Relaxed crystal structures

Mg4ZnS5 (I4/m), relaxed in r2SCAN:
{"group": "I4/m", "cell": {"a": 8.172, "c": 5.172}, "sites": [["Zn", "2a", 0, 0, 0], ["Mg", "8h", 0.201, 0.3997, 0], ["S", "2b", 0, 0, 0.5], ["S", "8h", 0.2966, 0.0977, 0]]}

Zn3SeS2 (I-4m2), relaxed in r2SCAN:
{"group": "I-4m2", "cell": {"a": 3.879, "c": 16.41}, "sites": [["Se", "2a", 0, 0, 0], ["Zn", "4f", 0, 0.5, 0.0892], ["S", "4e", 0, 0, 0.3304], ["Zn", "2d", 0, 0.5, 0.75]]}

Zn5TeS4 (I-4), relaxed in r2SCAN:
{"group": "I-4", "cell": {"a": 8.742, "c": 5.533}, "sites": [["Te", "2a", 0, 0, 0], ["S", "8g", 0.1941, 0.4014, 1.0012], ["Zn", "8g", 0.109, 0.214, 0.2755], ["Zn", "2d", 0, 0.5, 0.75]]}

MgZnS2 (P3m1), relaxed in r2SCAN:
{"group": "P3m1", "cell": {"a": 3.783, "c": 6.22}, "sites": [["S", "1a", 0, 0, 0], ["Mg", "1c", "2/3", "1/3", 0.3078], ["S", "1b", "1/3", "2/3", 0.478], ["Zn", "1b", "1/3", "2/3", 0.84]]}

MgZnS2 (R3m), no spin, relaxed in r2SCAN:
{"group": "R3m", "cell": {"a": 3.901, "c": 19.165}, "sites": [["Mg", "3a", 0, 0, 0], ["Zn", "3a", 0, 0, 0.5004], ["S", "3a", 0, 0, 0.1279], ["S", "3a", 0, 0, 0.6221]]}

HgZn4S5 (I-4), relaxed in r2SCAN:
{"group": "I-4", "cell": {"a": 8.67, "c": 5.502}, "sites": [["Hg", "2a", 0, 0, 0], ["Zn", "8g", 0.1956, 0.4011, 0.0002], ["S", "8g", 0.1082, 0.2124, 0.2708], ["S", "2d", 0, 0.5, 0.75]]}

Ba2ZnS3 (Pnma), relaxed in r2SCAN:
{"group": "Pnma", "cell": {"a": 8.847, "b": 4.264, "c": 17.079}, "sites": [["Ba", "4c", 0.4179, 0.25, 0.7128], ["Ba", "4c", 0.2512, 0.25, 0.4559], ["Zn", "4c", 0.3648, 0.25, 0.1353], ["S", "4c", 0.3205, 0.25, 0.271], ["S", "4c", 0.131, 0.25, 0.0718], ["S", "4c", 0.0087, 0.25, 0.6023]]}
